Relaxed point defects in Rh2SnAs (Pmn21)

Each is one defect in a periodic cell, named by the atoms that it adds and removes. Nearby atoms may have rearranged, and its site needn't be the most stable one. Unless it was free, the lattice is the bulk crystal's, which may come from another functional.

One interstitial He atom (As12HeRh24Sn12), relaxed in r2SCAN with the lattice free:
49
Lattice="0 -5.7894 -6.3451 0 -5.7876 6.3429 -11.144 -11.577 -0.0022" pbc="T T T"
Sn -5.605 -11.301 -5.783
Rh -7.461 -13.121 -5.071
Rh -3.755 -10.008 -4.455
Rh -0.066 -4.234 -4.45
As -9.43 -14.135 -3.736
As -1.889 -8.335 -3.689
He -7.461 -14.324 -2.611
Sn -7.461 -11.876 -2.588
Sn -3.739 -11.87 -2.648
Sn -0.037 -6.103 -2.633
Rh -9.378 -15.855 -1.885
Rh -1.889 -10.052 -1.924
Rh -5.602 -10.048 -1.913
Rh -1.889 -4.268 -1.907
Rh -9.305 -18.925 -1.281
Rh -9.383 -13.14 -1.271
Rh -5.539 -13.14 -1.271
Rh -1.889 -7.356 -1.273
Rh -5.617 -7.348 -1.279
As -3.734 -14.814 -0.511
As -7.461 -9.022 -0.529
As -3.742 -9.026 -0.537
As -0.037 -9.026 -0.537
As -0.044 -3.237 -0.509
As -7.461 -14.875 -0.41
Sn -9.338 -11.284 0.535
Sn -5.584 -11.284 0.535
Sn -1.889 -11.289 0.511
Sn -1.889 -5.462 0.528
Sn -9.317 -17.089 0.56
Rh -3.7 -7.319 1.238
Rh -0.079 -7.319 1.238
Rh -7.461 -13.108 1.276
Rh -3.738 -13.101 1.265
Rh -0.04 -1.524 1.267
Rh -7.461 -10.04 1.812
Rh -7.461 -15.812 1.932
Rh -3.712 -10.022 1.893
Rh -0.023 -4.219 1.89
As -5.493 -8.345 2.61
As -9.317 -14.121 2.658
As -5.605 -14.121 2.658
As -1.889 -8.347 2.654
Sn -3.742 -11.891 3.709
Sn -7.461 -11.833 3.714
Sn -0.039 -6.08 3.697
Rh -9.321 -15.835 4.43
Rh -5.544 -10.066 4.46
Rh -1.889 -7.36 5.053
